Relaxed crystal structures

CaMnO3 (Fddd), relaxed in r2SCAN+U:
{"group": "Fddd", "origin": 2, "cell": {"a": 6.33, "b": 8.173, "c": 18.442}, "sites": [["Ca", "16g", 0.125, 0.125, 0.1986], ["Mn", "16g", 0.125, 0.125, 0.7055], ["O", "16e", 0.8197, 0.125, 0.125], ["O", "32h", 0.103, 0.3571, 0.7233]]}

CaMnO2 (I41/amd), relaxed in HSE06:
{"group": "I4_1/amd", "origin": 2, "cell": {"a": 4.67, "c": 9.018}, "sites": [["Mn", "4a", 0, 0.75, 0.125], ["Ca", "4b", 0, 0.25, 0.375], ["O", "8e", 0, 0.25, 0.1135]]}

Na5Mn3O8 (P1), relaxed in r2SCAN+U:
{"group": "P1", "cell": {"a": 5.294, "b": 5.395, "c": 6.774, "alpha": 103.97, "beta": 105.33, "gamma": 108.18}, "sites": [["Na", "1a", 0, 0, 0], ["Na", "1a", 0.1138, 0.6082, 0.217], ["Na", "1a", 0.2488, 0.2403, 0.4744], ["Na", "1a", 0.6198, 0.1185, 0.2449], ["Na", "1a", 0.8667, 0.3522, 0.7289], ["Mn", "1a", 0.36, 0.8547, 0.7284], ["Mn", "1a", 0.4999, 0.4978, 0.9816], ["Mn", "1a", 0.7565, 0.7426, 0.4779], ["O", "1a", 0.0053, 0.551, 0.5066], ["O", "1a", 0.1016, 0.0415, 0.7055], ["O", "1a", 0.2777, 0.7229, 0.954], ["O", "1a", 0.4322, 0.4267, 0.238], ["O", "1a", 0.5104, 0.9384, 0.5094], ["O", "1a", 0.5911, 0.6349, 0.7431], ["O", "1a", 0.654, 0.2146, 0.9445], ["O", "1a", 0.849, 0.8461, 0.2601]]}

Na3Mn2O5 (P1), relaxed in r2SCAN+U:
{"group": "P1", "cell": {"a": 5.472, "b": 5.46, "c": 7.894, "alpha": 70.68, "beta": 101.81, "gamma": 79.25}, "sites": [["Mn", "1a", 0, 0, 0], ["Mn", "1a", 0.6138, 0.788, 0.2064], ["Mn", "1a", 0.9007, 0.19, 0.301], ["Mn", "1a", 0.8023, 0.3869, 0.6041], ["Na", "1a", 0.2922, 0.4039, 0.0891], ["Na", "1a", 0.2104, 0.5847, 0.3945], ["Na", "1a", 0.4929, -0.001, 0.5008], ["Na", "1a", 0.1147, 0.7675, 0.7006], ["Na", "1a", 0.3998, 0.192, 0.792], ["Na", "1a", 0.6892, 0.6101, 0.8912], ["O", "1a", 0.6888, 0.1489, 0.0831], ["O", "1a", 0.9381, 0.666, 0.1199], ["O", "1a", 0.1836, 0.0277, 0.2282], ["O", "1a", 0.6097, 0.4067, 0.3469], ["O", "1a", 0.8239, 0.7514, 0.4421], ["O", "1a", 0.0942, 0.1999, 0.5235], ["O", "1a", 0.5081, 0.556, 0.6381], ["O", "1a", 0.7937, 0.0336, 0.7591], ["O", "1a", 0.0181, 0.3572, 0.8339], ["O", "1a", 0.3362, 0.8265, 0.9905]]}

Ag3Mn2O5 (P-1), relaxed in r2SCAN+U:
{"group": "P-1", "cell": {"a": 6.747, "b": 5.324, "c": 6.855, "alpha": 82.8, "beta": 75.74, "gamma": 97.61}, "sites": [["Mn", "1a", 0, 0, 0], ["Mn", "1d", 0.5, 0, 0], ["Mn", "2i", 0.0739, 0.7838, 0.4015], ["Ag", "2i", 0.2456, 0.618, 0.7997], ["Ag", "2i", 0.3287, 0.4183, 0.1677], ["Ag", "2i", 0.4202, 0.2312, 0.5597], ["O", "2i", 0.9467, 0.0771, 0.345], ["O", "2i", 0.0706, 0.7038, 0.1364], ["O", "2i", 0.2872, 0.162, 0.9312], ["O", "2i", 0.358, -0.0516, 0.2877], ["O", "2i", 0.1771, 0.4681, 0.4885]]}

Ca4Mn3O7 (R3), relaxed in r2SCAN+U:
{"group": "R3", "cell": {"a": 8.693, "c": 8.052}, "sites": [["Ca", "3a", 0, 0, 0], ["Ca", "9b", 0.5726, 0.8588, 0.0092], ["Mn", "9b", 0.4312, 0.1404, 0.0079], ["O", "3a", 0, 0, 0.5211], ["O", "9b", 0.4239, 0.1332, 0.5067], ["O", "9b", 0.5722, 0.8516, 0.5033]]}

Na3Mn2O5 (P1), relaxed in r2SCAN+U:
{"group": "P1", "cell": {"a": 5.312, "b": 5.422, "c": 8, "alpha": 107.98, "beta": 85.55, "gamma": 107.48}, "sites": [["Mn", "1a", 0, 0, 0], ["Mn", "1a", 0.4795, 0.0937, 0.2094], ["Mn", "1a", -0.0255, 0.1793, 0.4027], ["Mn", "1a", -0.0222, 0.3694, 0.7953], ["Na", "1a", 0.481, 0.29, 0.613], ["Na", "1a", 0.491, 0.5035, 0.0131], ["Na", "1a", -0.0199, 0.593, 0.1978], ["Na", "1a", 0.4668, 0.6823, 0.4018], ["Na", "1a", -0.0237, 0.7753, 0.5912], ["Na", "1a", 0.4853, 0.8759, 0.7836], ["O", "1a", 0.7628, 0.055, 0.5725], ["O", "1a", 0.1959, 0.1496, 0.8276], ["O", "1a", 0.7821, 0.2198, 0.976], ["O", "1a", 0.2096, 0.2923, 0.2043], ["O", "1a", 0.7234, 0.3761, 0.3761], ["O", "1a", 0.1697, 0.4707, 0.595], ["O", "1a", 0.8066, 0.6641, 0.8375], ["O", "1a", 0.2509, 0.8193, 0.0235], ["O", "1a", 0.7605, 0.908, 0.1951], ["O", "1a", 0.2077, 0.9757, 0.3937]]}

Ca4Mn3O7 (C2/m), relaxed in r2SCAN+U:
{"group": "C2/m", "cell": {"a": 10.282, "b": 4.689, "c": 7.384, "beta": 98.98}, "sites": [["Mn", "2a", 0, 0, 0], ["Mn", "4i", 0.1437, 0, 0.4253], ["Ca", "4i", 0.7159, 0, 0.1477], ["Ca", "4i", 0.4311, 0, 0.288], ["O", "2b", 0, 0.5, 0], ["O", "4i", 0.2062, 0, 0.1422], ["O", "4i", 0.9391, 0, 0.2901], ["O", "4i", 0.6525, 0, 0.4362]]}
